Relaxed point defects in FeNi12Si3 (P4/mmm)

Each is one defect in a periodic cell, named by the atoms that it adds and removes. Nearby atoms may have rearranged, and its site needn't be the most stable one. Unless it was free, the lattice is the bulk crystal's, which may come from another functional.

One Fe vacancy (Fe7Ni96Si24, net moment 48.7 μB), relaxed in r2SCAN:
127
Lattice="6.9644 6.9644 0 -6.9644 6.9644 0 0 0 13.8866" pbc="T T T"
Ni -1.719 1.719 0
Ni 1.719 1.719 0
Fe -3.482 3.482 0
Fe 0 3.467 0
Fe 3.482 3.482 0
Ni -5.246 5.246 0
Ni -1.741 5.224 0
Ni 1.741 5.224 0
Ni 5.246 5.246 0
Fe -3.498 6.964 0
Fe 0 6.964 0
Fe 3.498 6.964 0
Ni -1.741 8.705 0
Ni 1.741 8.705 0
Fe 0 10.462 0
Ni 0 1.722 1.742
Ni -5.242 6.964 1.742
Ni 5.242 6.964 1.742
Ni 0 12.207 1.742
Ni -1.739 3.479 1.764
Ni 1.739 3.479 1.764
Ni -3.485 5.225 1.764
Ni 0 5.222 1.767
Ni 3.485 5.225 1.764
Ni -1.742 6.964 1.767
Ni 1.742 6.964 1.767
Ni -3.485 8.704 1.764
Ni 0 8.707 1.767
Ni 3.485 8.704 1.764
Ni -1.739 10.45 1.764
Ni 1.739 10.45 1.764
Si 0 0 3.456
Ni -1.739 1.739 3.496
Ni 1.739 1.739 3.496
Si -3.482 3.482 3.482
Si 0 3.465 3.468
Si 3.482 3.482 3.482
Ni -5.225 5.225 3.496
Ni -1.742 5.223 3.5
Ni 1.742 5.223 3.5
Ni 5.225 5.225 3.496
Si -3.5 6.964 3.468
Si 0 6.964 3.487
Si 3.5 6.964 3.468
Ni -1.742 8.706 3.5
Ni 1.742 8.706 3.5
Si 0 10.464 3.468
Ni 0 1.74 5.211
Ni -1.74 3.482 5.215
Ni 1.74 3.482 5.215
Ni -3.482 5.225 5.215
Ni 0 5.221 5.213
Ni 3.482 5.225 5.215
Ni -5.225 6.964 5.211
Ni -1.743 6.964 5.213
Ni 1.743 6.964 5.213
Ni 5.225 6.964 5.211
Ni -3.482 8.704 5.215
Ni 0 8.707 5.213
Ni 3.482 8.704 5.215
Ni -1.74 10.447 5.215
Ni 1.74 10.447 5.215
Ni 0 12.189 5.211
Si 0 0 6.943
Ni -1.739 1.739 6.943
Ni 1.739 1.739 6.943
Si -3.482 3.482 6.943
Si 0 3.481 6.943
Si 3.482 3.482 6.943
Ni -5.226 5.226 6.943
Ni -1.74 5.224 6.943
Ni 1.74 5.224 6.943
Ni 5.226 5.226 6.943
Si -3.483 6.964 6.943
Si 0 6.964 6.943
Si 3.483 6.964 6.943
Ni -1.74 8.705 6.943
Ni 1.74 8.705 6.943
Si 0 10.448 6.943
Ni 0 1.74 8.676
Ni -1.74 3.482 8.672
Ni 1.74 3.482 8.672
Ni -3.482 5.225 8.672
Ni 0 5.221 8.674
Ni 3.482 5.225 8.672
Ni -5.225 6.964 8.676
Ni -1.743 6.964 8.674
Ni 1.743 6.964 8.674
Ni 5.225 6.964 8.676
Ni -3.482 8.704 8.672
Ni 0 8.707 8.674
Ni 3.482 8.704 8.672
Ni -1.74 10.447 8.672
Ni 1.74 10.447 8.672
Ni 0 12.189 8.676
Si 0 0 10.431
Ni -1.739 1.739 10.39
Ni 1.739 1.739 10.39
Si -3.482 3.482 10.405
Si 0 3.465 10.419
Si 3.482 3.482 10.405
Ni -5.225 5.225 10.39
Ni -1.742 5.223 10.386
Ni 1.742 5.223 10.386
Ni 5.225 5.225 10.39
Si -3.5 6.964 10.419
Si 0 6.964 10.4
Si 3.5 6.964 10.419
Ni -1.742 8.706 10.386
Ni 1.742 8.706 10.386
Si 0 10.464 10.419
Ni 0 1.722 12.145
Ni -1.739 3.479 12.123
Ni 1.739 3.479 12.123
Ni -3.485 5.225 12.123
Ni 0 5.222 12.12
Ni 3.485 5.225 12.123
Ni -5.242 6.964 12.145
Ni -1.742 6.964 12.12
Ni 1.742 6.964 12.12
Ni 5.242 6.964 12.145
Ni -3.485 8.704 12.123
Ni 0 8.707 12.12
Ni 3.485 8.704 12.123
Ni -1.739 10.45 12.123
Ni 1.739 10.45 12.123
Ni 0 12.207 12.145

One Ni vacancy (Fe8Ni95Si24, net moment 50.7 μB), relaxed in r2SCAN:
127
Lattice="6.9644 6.9644 0 -6.9644 6.9644 0 0 0 13.8866" pbc="T T T"
Fe 0.008 0.008 0.023
Ni -1.741 1.741 0.006
Ni 1.741 1.741 0.044
Fe 0.008 3.474 0.023
Fe 3.474 3.474 0.023
Ni -5.223 5.223 0.006
Ni -1.741 5.223 0.004
Ni 1.741 5.223 0.006
Ni 5.223 5.223 0.004
Fe -3.491 6.973 0.023
Ni -1.741 8.706 0.006
Ni 0.016 1.741 1.831
Ni -1.739 3.481 1.77
Ni 1.741 3.466 1.831
Ni -3.484 5.225 1.77
Ni 0.002 5.222 1.77
Ni 3.481 5.222 1.77
Ni -5.223 6.98 1.831
Ni -1.743 6.966 1.77
Ni 1.741 6.967 1.762
Ni 5.225 6.966 1.77
Ni -3.498 8.706 1.831
Ni 0.003 8.706 1.762
Ni 3.479 8.706 1.762
Ni -1.743 10.445 1.77
Ni 1.741 10.444 1.762
Ni 0.002 12.189 1.77
Si -0.003 3.486 3.493
Si 3.486 3.486 3.493
Ni -1.741 5.223 3.504
Ni 1.741 5.233 3.502
Ni 5.223 5.223 3.504
Si -3.479 6.961 3.493
Si 0.001 6.966 3.491
Si 3.481 6.966 3.491
Si 6.961 6.961 3.493
Ni -1.731 8.706 3.502
Ni 1.741 8.706 3.503
Ni 5.213 8.706 3.502
Si 0.001 10.445 3.491
Si 3.481 10.445 3.491
Ni 1.741 12.178 3.502
Ni 0.021 1.741 5.151
Ni -1.739 3.481 5.217
Ni 1.741 3.462 5.151
Ni -3.484 5.225 5.217
Ni 0.002 5.221 5.217
Ni 3.481 5.221 5.217
Ni -5.223 6.985 5.151
Ni -1.743 6.966 5.217
Ni 1.741 6.966 5.222
Ni 5.225 6.966 5.217
Ni -3.503 8.706 5.151
Ni 0.002 8.706 5.222
Ni 3.48 8.706 5.222
Ni -1.743 10.445 5.217
Ni 1.741 10.445 5.222
Ni 0.002 12.19 5.217
Si 0.009 0.009 6.924
Ni -1.737 1.741 6.936
Ni 1.741 1.741 6.901
Si -3.482 3.482 6.944
Si 0.009 3.473 6.924
Si 3.473 3.473 6.924
Ni -5.223 5.227 6.936
Ni -1.741 5.223 6.94
Ni 1.741 5.219 6.936
Ni 5.223 5.223 6.94
Si -3.491 6.973 6.924
Si 0 6.965 6.944
Si 3.482 6.965 6.944
Ni -1.745 8.706 6.936
Ni 1.741 8.706 6.949
Si 0 10.447 6.944
Ni 0.005 1.741 8.656
Ni -1.739 3.481 8.663
Ni 1.741 3.477 8.656
Ni -3.483 5.226 8.663
Ni 0.001 5.221 8.663
Ni 3.481 5.221 8.663
Ni -5.223 6.97 8.656
Ni -1.743 6.965 8.663
Ni 1.741 6.963 8.675
Ni 5.226 6.965 8.663
Ni -3.487 8.706 8.656
Ni -0.002 8.706 8.675
Ni 3.484 8.706 8.675
Ni -1.743 10.446 8.663
Ni 1.741 10.448 8.675
Ni 0.001 12.19 8.663
Si 0.003 0.003 10.394
Ni -1.732 1.741 10.383
Ni 1.741 1.741 10.382
Si -3.478 3.487 10.396
Si 0.003 3.479 10.394
Si 3.479 3.479 10.394
Ni -5.223 5.233 10.383
Ni -1.741 5.223 10.381
Ni 1.741 5.214 10.383
Ni 5.223 5.223 10.381
Si -3.485 6.967 10.394
Si -0.005 6.96 10.396
Si 3.487 6.96 10.396
Ni -1.751 8.706 10.383
Ni 1.741 8.706 10.389
Si -0.005 10.451 10.396
Ni 0.005 1.741 12.129
Ni -1.736 3.482 12.123
Ni 1.741 3.477 12.129
Ni -3.482 5.228 12.123
Ni 0 5.218 12.123
Ni 3.482 5.218 12.123
Ni -5.223 6.969 12.129
Ni -1.746 6.965 12.123
Ni 1.741 6.96 12.115
Ni 5.228 6.965 12.123
Ni -3.487 8.706 12.129
Ni -0.005 8.706 12.115
Ni 3.487 8.706 12.115
Ni -1.746 10.447 12.123
Ni 1.741 10.452 12.115
Ni 0 12.193 12.123
Fe -3.481 3.484 13.885
Fe -0.002 6.963 13.885
Fe 3.484 6.963 13.885
Ni 1.741 8.706 13.878
Fe -0.002 10.448 13.885

One Si vacancy (Fe8Ni96Si23, net moment 53.8 μB), relaxed in r2SCAN:
127
Lattice="6.9644 6.9644 0 -6.9644 6.9644 0 0 0 13.8866" pbc="T T T"
Fe 0 0 0.033
Fe -3.482 3.482 0.003
Fe 0 3.471 0.013
Fe 3.482 3.482 0.003
Ni -1.74 5.224 0.003
Ni 1.74 5.224 0.003
Fe -3.493 6.964 0.013
Fe 0 6.964 0.008
Fe 3.493 6.964 0.013
Ni -1.74 8.705 0.003
Ni 1.74 8.705 0.003
Fe 0 10.458 0.013
Ni 0 1.727 1.778
Ni -1.742 3.481 1.77
Ni 1.742 3.481 1.77
Ni -3.483 5.222 1.77
Ni 0 5.219 1.777
Ni 3.483 5.222 1.77
Ni -5.238 6.964 1.778
Ni -1.745 6.964 1.777
Ni 1.745 6.964 1.777
Ni 5.238 6.964 1.778
Ni -3.483 8.707 1.77
Ni 0 8.71 1.777
Ni 3.483 8.707 1.77
Ni -1.742 10.448 1.77
Ni 1.742 10.448 1.77
Ni 0 12.202 1.778
Ni -1.734 1.734 3.501
Ni 1.734 1.734 3.501
Si 0 3.441 3.489
Si -3.482 3.482 3.489
Si 3.482 3.482 3.489
Ni -5.231 5.231 3.501
Ni -1.747 5.217 3.503
Ni 1.747 5.217 3.503
Ni 5.231 5.231 3.501
Si -3.523 6.964 3.489
Si 0 6.964 3.49
Si 3.523 6.964 3.489
Ni -1.747 8.711 3.503
Ni 1.747 8.711 3.503
Si 0 10.488 3.489
Ni 0 1.736 5.21
Ni -1.744 3.482 5.217
Ni 1.744 3.482 5.217
Ni -3.483 5.221 5.217
Ni 0 5.218 5.209
Ni 3.483 5.221 5.217
Ni -5.229 6.964 5.21
Ni -1.746 6.964 5.209
Ni 1.746 6.964 5.209
Ni 5.229 6.964 5.21
Ni -3.483 8.708 5.217
Ni 0 8.71 5.209
Ni 3.483 8.708 5.217
Ni -1.744 10.447 5.217
Ni 1.744 10.447 5.217
Ni 0 12.193 5.21
Si 0 0 6.899
Ni -1.745 1.745 6.943
Ni 1.745 1.745 6.943
Si -3.482 3.482 6.946
Si 0 3.471 6.931
Si 3.482 3.482 6.946
Ni -5.219 5.219 6.943
Ni -1.737 5.227 6.942
Ni 1.737 5.227 6.942
Ni 5.219 5.219 6.943
Si -3.493 6.964 6.931
Si 0 6.964 6.938
Si 3.493 6.964 6.931
Ni -1.737 8.702 6.942
Ni 1.737 8.702 6.942
Si 0 10.458 6.931
Ni 0 1.74 8.661
Ni -1.739 3.484 8.669
Ni 1.739 3.484 8.669
Ni -3.48 5.226 8.669
Ni 0 5.223 8.668
Ni 3.48 5.226 8.669
Ni -5.224 6.964 8.661
Ni -1.741 6.964 8.668
Ni 1.741 6.964 8.668
Ni 5.224 6.964 8.661
Ni -3.48 8.703 8.669
Ni 0 8.706 8.668
Ni 3.48 8.703 8.669
Ni -1.739 10.444 8.669
Ni 1.739 10.444 8.669
Ni 0 12.189 8.661
Si 0 0 10.39
Ni -1.739 1.739 10.382
Ni 1.739 1.739 10.382
Si -3.482 3.482 10.393
Si 0 3.48 10.397
Si 3.482 3.482 10.393
Ni -5.225 5.225 10.382
Ni -1.74 5.224 10.386
Ni 1.74 5.224 10.386
Ni 5.225 5.225 10.382
Si -3.484 6.964 10.397
Si 0 6.964 10.399
Si 3.484 6.964 10.397
Ni -1.74 8.704 10.386
Ni 1.74 8.704 10.386
Si 0 10.449 10.397
Ni 0 1.739 12.121
Ni -1.74 3.482 12.12
Ni 1.74 3.482 12.12
Ni -3.483 5.224 12.12
Ni 0 5.222 12.124
Ni 3.483 5.224 12.12
Ni -5.226 6.964 12.121
Ni -1.743 6.964 12.124
Ni 1.743 6.964 12.124
Ni 5.226 6.964 12.121
Ni -3.483 8.705 12.12
Ni 0 8.707 12.124
Ni 3.483 8.705 12.12
Ni -1.74 10.447 12.12
Ni 1.74 10.447 12.12
Ni 0 12.19 12.121
Ni -1.741 1.741 13.884
Ni 1.741 1.741 13.884
Ni -5.224 5.224 13.884
Ni 5.224 5.224 13.884
